Relaxed point defects in Ra4HfO6 (R-3c)

Each is one defect in a periodic cell, named by the atoms that it adds and removes. Nearby atoms may have rearranged, and its site needn't be the most stable one. Unless it was free, the lattice is the bulk crystal's, which may come from another functional.

Hf in place of one O atom (Hf7O35Ra24, charge +6), loosely relaxed in r2SCAN:
66
Lattice="5.3241 9.2216 0 10.6482 0 0 0 0 -13.3151" pbc="T T T"
Ra 12.088 3.152 -12.422
O 9.538 1.477 -12.273
Ra 5.146 3.055 -12.321
O 9.778 4.79 -12.297
Ra 12.559 9.057 -12.31
O 12.381 5.96 -12.235
Ra 7.127 6.507 -12.228
O 4.626 7.773 -12.156
O 9.94 7.874 -12.17
O 1.647 0.289 -12.135
Hf 10.616 6.329 -11.181
Ra 8.577 3.298 -10.464
Ra 10.616 0.289 -10.224
O 6.044 1.436 -10.18
Ra 3.624 5.985 -10.185
O 3.364 2.97 -10.053
O 6.111 4.327 -10.125
Ra 8.888 9.183 -10.051
O 9.042 6.128 -9.859
O 11.808 7.071 -9.69
Hf 5.053 2.881 -9.09
O 5.682 7.23 -8.782
O 10.502 2.989 -8.591
Ra 7.197 5.352 -7.941
Ra 12.074 9.137 -7.932
O 1.197 0.607 -7.654
O 4.526 1.415 -7.689
Ra 10.692 5.729 -7.726
O 4.723 4.289 -7.6
O 7.948 2.423 -7.251
Ra 2.259 2.991 -7.31
Hf 9.8 1.759 -7.206
Hf 5.683 8.201 -7.104
O 14.565 8.999 -7.001
Ra 5.541 2.822 -5.564
O 9.135 6.244 -5.618
O 11.424 7.975 -5.557
O 10.638 2.071 -5.497
O 11.879 4.986 -5.482
Ra 8.847 8.92 -5.393
Ra 14.122 6.294 -5.251
O 6.212 7.538 -5.342
Ra 8.819 3.773 -4.874
Hf 10.819 6.415 -4.369
Ra 10.485 0.205 -3.508
O 4.229 1.814 -3.498
O 4.719 4.722 -3.532
O 7.021 2.888 -3.268
Ra 12.519 3.45 -3.232
Ra 6.744 0.14 -3.098
Ra 7.178 6.161 -3.066
O 12.511 6.538 -3.12
O 9.734 7.768 -3.133
O 10.056 4.857 -3.02
Hf 5.249 3.203 -2.246
O 11.301 1.631 -1.409
O 6.298 7.955 -1.375
O 14.237 9.117 -1.368
Ra 3.34 0.386 -1.189
Ra 8.675 2.98 -1.066
O 3.503 3.387 -1.054
Ra 3.81 6.235 -1.091
Ra 10.711 6.355 -1.089
O 5.905 1.545 -0.956
O 6.246 4.569 -0.92
Hf 10.592 0.085 -0.18

Hf in place of one O atom (Hf7O35Ra24, charge +5, atomic moments summing to 0.6 μB), loosely relaxed in r2SCAN:
66
Lattice="5.3241 9.2216 0 10.6482 0 0 0 0 -13.3151" pbc="T T T"
Ra 12.086 3.122 -12.363
Ra 5.158 3.067 -12.291
O 9.807 4.81 -12.347
Ra 7.205 6.508 -12.346
Ra 12.636 9.082 -12.339
O 1.731 0.257 -12.166
O 9.64 1.451 -12.195
O 12.399 5.972 -12.2
O 10.036 7.908 -12.186
O 4.71 7.73 -12.148
Hf 10.601 6.324 -11.185
Ra 8.465 3.377 -10.514
O 6.187 1.556 -10.176
Ra 10.68 0.145 -10.085
O 6.032 4.517 -10.114
Ra 3.561 5.955 -10.121
Ra 3.657 0.027 -10.039
O 3.497 2.915 -10.016
O 8.942 6.205 -9.948
O 11.731 6.854 -9.582
Hf 5.196 2.963 -9.004
O 10.449 2.775 -8.787
O 4.592 7.586 -8.053
Ra 12.165 8.961 -8.013
Ra 6.87 5.938 -7.941
O 7.102 9.044 -7.84
Ra 10.435 5.566 -7.704
O 4.723 1.447 -7.646
O 4.602 4.358 -7.574
Ra 2.196 2.737 -7.498
O 7.687 3.192 -7.524
Hf 9.258 2.05 -7.408
Hf 5.457 8.808 -6.736
O 8.788 0.328 -6.34
O 10.937 1.616 -6.129
O 11.3 7.7 -5.763
Ra 5.643 2.97 -5.587
Ra 14.08 6.235 -5.573
O 11.755 4.774 -5.483
O 8.994 5.947 -5.457
Ra 8.89 8.877 -5.523
O 6.03 7.702 -5.249
Ra 9.234 3.423 -4.726
Hf 10.803 6.305 -4.381
O 4.363 1.772 -3.508
O 4.745 4.687 -3.527
Ra 10.51 0.216 -3.35
O 7.14 2.92 -3.288
Ra 6.773 0.108 -3.238
Ra 2.076 3.467 -3.222
Ra 7.233 6.091 -3.228
O 12.525 6.505 -3.221
O 9.786 7.715 -3.188
O 10.111 4.776 -2.913
Hf 5.363 3.172 -2.242
O 6.312 7.96 -1.413
O 11.361 1.656 -1.339
O 14.26 9.122 -1.306
Ra 3.406 0.365 -1.215
Ra 3.906 6.243 -1.163
O 3.592 3.36 -1.059
Ra 10.833 6.386 -1.094
O 5.99 1.534 -0.971
Ra 8.728 2.98 -1.011
O 6.317 4.552 -0.921
Hf 10.669 0.083 -0.086
